Relaxed surfaces of Pt11Ge6 (P-4m2)

Miller indices refer to the conventional cell with roughly a = 4.0 Å, c = 18.8 Å. A slab's termination, or an adsorbate's site, needn't be the most stable one. Unless it was free, the lattice is the bulk crystal's, which may come from another functional.

A (001) slab (6 Ge and 11 Pt atoms), relaxed in r2SCAN with the first 9 atoms held:
17
Lattice="3.9741 0 0 0 3.9741 0 0 0 31.3612" pbc="T T F"
Ge 1.987 0 11.657
Pt 0 0 13.239
Pt 1.987 1.987 13.217
Ge 0 1.987 14.808
Pt 0 0 16.385
Pt 1.987 1.987 16.385
Ge 1.987 0 17.961
Pt 0 0 19.53
Pt 1.987 1.987 19.553
Pt 1.987 0.032 8.089
Ge 0 1.922 8.286
Pt 1.987 1.988 10.07
Pt 0 3.96 10.071
Ge 0 1.987 21.132
Pt 0 0 22.711
Pt 1.987 1.987 22.714
Ge 1.987 0.001 24.254

A (116) slab (30 Ge and 55 Pt atoms), relaxed in r2SCAN:
85
Lattice="5.6203 0 0 0 25.0671 0 0 0 22.7231" pbc="T T F"
Ge 4.179 2.874 7.014
Ge 4.092 23.845 7.017
Ge 4.19 7.054 7.09
Ge 4.236 11.208 7.187
Ge 3.882 19.302 7.193
Pt 2.761 0.823 7.252
Pt 5.506 0.774 7.255
Pt 5.543 4.948 7.336
Ge 4.235 15.317 7.319
Pt 2.843 4.956 7.357
Pt 2.827 9.129 7.371
Pt 5.544 9.136 7.414
Pt 0.055 13.267 7.54
Pt 2.603 17.312 7.455
Pt 5.432 17.423 7.494
Pt 2.922 13.283 7.588
Pt 3.803 21.544 8.062
Ge 1.515 21.56 8.903
Pt 5.604 19.653 9.103
Pt 0.003 23.566 9.062
Ge 1.31 0.736 9.226
Pt 2.766 2.844 9.249
Pt 5.563 2.846 9.246
Ge 1.368 4.937 9.295
Pt 2.79 7.038 9.308
Pt 5.586 7.032 9.303
Pt 2.779 23.801 9.254
Ge 1.395 9.12 9.352
Pt 0.03 11.237 9.433
Pt 2.853 11.175 9.413
Pt 0.038 15.415 9.505
Pt 2.832 15.412 9.508
Ge 1.286 17.609 9.487
Ge 1.49 13.301 9.577
Pt 0.079 21.619 11.12
Pt 2.897 21.57 11.057
Ge 4.29 19.468 11.164
Ge 4.256 23.724 11.236
Pt 2.787 0.791 11.29
Pt 5.586 0.79 11.308
Ge 4.178 2.882 11.331
Pt 2.775 4.973 11.362
Pt 5.579 4.973 11.362
Ge 4.178 7.064 11.392
Pt 2.787 9.155 11.433
Pt 5.586 9.156 11.416
Pt 2.837 17.506 11.362
Ge 4.256 11.288 11.487
Pt 0.079 13.394 11.603
Ge 4.29 15.545 11.559
Pt 2.897 13.443 11.666
Ge 1.49 21.711 13.146
Ge 1.286 17.404 13.236
Pt 0.038 19.598 13.219
Pt 2.832 19.601 13.215
Pt 0.03 23.776 13.29
Pt 2.853 23.838 13.31
Ge 1.395 0.826 13.371
Pt 2.79 2.907 13.415
Pt 5.586 2.914 13.42
Ge 1.368 5.008 13.428
Pt 2.766 7.101 13.474
Pt 5.563 7.1 13.477
Ge 1.31 9.21 13.497
Pt 2.779 11.212 13.469
Pt 5.604 15.36 13.62
Pt 0.003 11.446 13.661
Ge 1.515 13.453 13.82
Pt 3.803 13.469 14.661
Pt 2.922 21.73 15.135
Pt 5.432 17.59 15.229
Pt 0.055 21.746 15.183
Pt 5.544 0.81 15.309
Pt 2.603 17.701 15.268
Pt 2.827 0.817 15.352
Pt 2.843 4.989 15.366
Pt 5.543 4.998 15.387
Ge 4.235 19.695 15.404
Pt 2.761 9.123 15.471
Pt 5.506 9.171 15.468
Ge 3.882 15.711 15.53
Ge 4.236 23.805 15.536
Ge 4.19 2.891 15.633
Ge 4.179 7.072 15.709
Ge 4.092 11.168 15.706

A (103) slab (24 Ge and 44 Pt atoms), relaxed in r2SCAN with the first 34 atoms held:
68
Lattice="3.9741 0 0 0 22.0503 0 0 0 26.0545" pbc="T T F"
Pt 0 3.007 10.49
Pt 1.987 6.728 10.519
Pt 0 10.448 10.548
Pt 1.987 21.326 10.453
Pt 1.987 14.18 10.585
Ge 0 0.602 11.306
Ge 1.987 4.327 11.338
Ge 1.987 18.937 11.28
Ge 0 8.053 11.371
Ge 1.987 11.779 11.404
Ge 0 15.494 11.429
Pt 1.987 1.914 12.149
Pt 0 20.248 12.123
Pt 0 5.653 12.19
Pt 1.987 9.393 12.232
Pt 1.987 16.678 12.19
Pt 0 13.109 12.258
Pt 0 0.858 13.833
Pt 1.987 19.177 13.796
Pt 1.987 4.579 13.862
Pt 0 8.299 13.891
Pt 1.987 12.031 13.928
Ge 1.987 16.788 14.623
Ge 0 20.503 14.649
Ge 1.987 2.179 14.681
Ge 0 5.905 14.714
Ge 1.987 9.63 14.747
Ge 0 13.345 14.772
Pt 0 3.504 15.534
Pt 1.987 14.53 15.534
Pt 0 18.099 15.466
Pt 1.987 21.815 15.492
Pt 1.987 7.244 15.575
Pt 0 10.96 15.601
Pt 1.987 1.707 7.506
Pt 0 5.466 7.53
Pt 0 12.906 7.46
Pt 1.987 9.221 7.61
Pt 1.987 16.615 7.645
Ge 0 3.026 7.838
Ge 1.987 6.779 7.848
Ge 1.987 21.334 7.838
Ge 0 10.511 7.931
Ge 1.987 14.189 7.906
Ge 0 17.855 8.161
Pt 0 0.419 8.82
Pt 1.987 19.118 8.8
Pt 1.987 4.199 8.874
Pt 0 7.93 8.919
Pt 1.987 11.727 8.936
Pt 0 15.346 8.983
Pt 1.987 2.263 17.138
Pt 1.987 16.837 17.108
Pt 0 20.632 17.107
Pt 0 6.057 17.174
Pt 1.987 9.768 17.21
Ge 1.987 14.399 18.015
Ge 0 11.002 18.125
Ge 0 18.009 18.104
Ge 0 3.452 18.167
Ge 1.987 7.223 18.232
Ge 1.987 21.767 18.187
Pt 1.987 19.314 18.392
Pt 0 1.028 18.518
Pt 1.987 4.767 18.474
Pt 0 8.55 18.581
Pt 0 15.585 18.613
Pt 1.987 12.188 18.762

A (102) slab (36 Ge and 66 Pt atoms), relaxed in r2SCAN with the first 40 atoms held:
102
Lattice="7.9483 0 0 0 20.1804 0 0 0 25.2494" pbc="T T F"
Pt 0 4.068 10.763
Pt 3.974 4.068 10.763
Ge 0 9.191 10.796
Ge 3.974 9.191 10.796
Pt 0 14.324 10.834
Pt 3.974 14.324 10.834
Pt 1.987 0.382 11.345
Pt 5.961 0.382 11.345
Ge 1.987 5.511 11.381
Ge 5.961 5.511 11.381
Pt 1.987 10.654 11.423
Pt 5.961 10.654 11.423
Ge 0 1.831 11.966
Ge 3.974 1.831 11.966
Pt 0 6.96 12.002
Pt 3.974 6.96 12.002
Pt 1.987 3.265 12.581
Pt 5.961 3.265 12.581
Ge 1.987 18.344 12.556
Ge 5.961 18.344 12.556
Pt 1.987 13.537 12.658
Pt 5.961 13.537 12.658
Pt 0 9.851 13.241
Pt 3.974 9.851 13.241
Pt 0 19.776 13.17
Pt 3.974 19.776 13.17
Ge 0 14.973 13.274
Ge 3.974 14.973 13.274
Pt 1.987 6.177 13.828
Pt 5.961 6.177 13.828
Pt 1.987 16.267 13.828
Pt 5.961 16.267 13.828
Ge 1.987 11.305 13.864
Ge 5.961 11.305 13.864
Pt 0 2.503 14.416
Pt 3.974 2.503 14.416
Ge 0 7.626 14.449
Ge 3.974 7.626 14.449
Pt 0 12.758 14.487
Pt 3.974 12.758 14.487
Pt 0 5.866 7.326
Pt 3.974 5.899 7.347
Ge 3.974 10.808 7.347
Ge 1.974 7.269 7.498
Ge 5.974 7.269 7.498
Pt 1.993 2.241 7.965
Pt 5.955 2.241 7.965
Ge 0 3.578 8.189
Ge 3.974 3.599 8.167
Pt 0 8.453 8.349
Pt 3.974 8.492 8.328
Pt 1.906 10.316 8.468
Pt 6.042 10.316 8.468
Ge 1.988 20.122 8.779
Ge 5.96 20.122 8.779
Pt 1.986 4.935 8.956
Pt 5.963 4.935 8.956
Pt 1.983 15.41 9.372
Pt 5.966 15.41 9.372
Pt 0 1.248 9.533
Pt 3.974 1.25 9.538
Ge 0 16.736 9.649
Pt 3.974 11.601 9.738
Ge 3.974 16.714 9.707
Pt 0 11.638 9.767
Ge 1.986 13.021 10.02
Ge 5.962 13.021 10.02
Pt 2.003 7.699 10.14
Pt 5.945 7.699 10.14
Pt 1.987 18.085 10.093
Pt 5.961 18.085 10.093
Pt 1.988 18.883 14.975
Pt 5.961 18.883 14.975
Pt 1.975 9.05 15.097
Pt 5.973 9.05 15.097
Ge 1.988 3.8 15.234
Ge 5.96 3.8 15.234
Pt 0 5.219 15.526
Pt 3.974 5.188 15.483
Ge 0 0.065 15.713
Ge 3.974 0.065 15.715
Pt 1.987 1.397 15.884
Pt 5.962 1.397 15.884
Pt 1.979 14.373 15.929
Pt 5.969 14.373 15.929
Pt 1.988 11.7 16.258
Pt 5.96 11.7 16.258
Ge 1.985 16.658 16.551
Ge 5.963 16.658 16.551
Pt 3.974 17.949 16.641
Pt 0 17.953 16.645
Pt 2.07 6.618 16.716
Pt 5.879 6.618 16.716
Pt 0 8.462 16.997
Pt 3.974 8.514 16.968
Ge 0 13.31 17.013
Ge 3.974 13.348 17.01
Ge 0 6.12 17.87
Ge 2 9.622 17.878
Ge 5.949 9.622 17.878
Pt 0 11.071 17.977
Pt 3.974 11.109 17.985

A (001) slab (24 Ge and 44 Pt atoms), relaxed in r2SCAN with the first 36 atoms held:
68
Lattice="7.9483 0 0 3.9741 7.9483 0 0 0 31.3612" pbc="T T F"
Ge 1.987 0 11.657
Ge 5.961 0 11.657
Ge 1.987 3.974 11.657
Ge 5.961 3.974 11.657
Pt 0 0 13.239
Pt 3.974 0 13.239
Pt 1.987 1.987 13.217
Pt 5.961 1.987 13.217
Pt 3.974 3.974 13.239
Pt 7.948 3.974 13.239
Pt 5.961 5.961 13.217
Pt 9.935 5.961 13.217
Ge 3.974 1.987 14.808
Ge 7.948 1.987 14.808
Ge 3.974 5.961 14.808
Ge 7.948 5.961 14.808
Pt 0 0 16.385
Pt 3.974 0 16.385
Pt 1.987 1.987 16.385
Pt 5.961 1.987 16.385
Pt 3.974 3.974 16.385
Pt 7.948 3.974 16.385
Pt 5.961 5.961 16.385
Pt 9.935 5.961 16.385
Ge 1.987 0 17.961
Ge 5.961 0 17.961
Ge 1.987 3.974 17.961
Ge 5.961 3.974 17.961
Pt 0 0 19.53
Pt 3.974 0 19.53
Pt 3.974 3.974 19.53
Pt 7.948 3.974 19.53
Pt 1.987 1.987 19.553
Pt 5.961 1.987 19.553
Pt 5.961 5.961 19.553
Pt 9.935 5.961 19.553
Ge 10.784 5.808 7.699
Ge 8.349 1.517 7.83
Ge 6.997 5.535 7.794
Pt 6.411 3.161 7.918
Pt 9.077 4.093 7.956
Pt 6.24 0.214 8.139
Pt 6.29 7.925 8.085
Ge 4.171 1.682 8.263
Pt 3.903 4.034 9.037
Pt 1.96 2.048 9.924
Pt 5.873 5.852 10.005
Pt 9.966 5.931 10.073
Pt 4.031 7.938 10.175
Pt 7.954 7.87 10.208
Pt 5.883 2 10.266
Pt 7.917 3.954 10.286
Ge 3.976 1.991 21.137
Ge 7.95 1.993 21.135
Ge 3.973 5.959 21.136
Ge 7.952 5.958 21.135
Pt 0.007 0.004 22.711
Pt 3.98 0.002 22.712
Pt 1.992 1.994 22.724
Pt 5.966 1.995 22.723
Pt 3.979 3.976 22.723
Pt 7.956 3.977 22.725
Pt 5.965 5.964 22.719
Pt 9.939 5.963 22.724
Ge 1.996 0.006 24.258
Ge 5.97 0.007 24.253
Ge 1.995 3.979 24.275
Ge 5.97 3.983 24.268
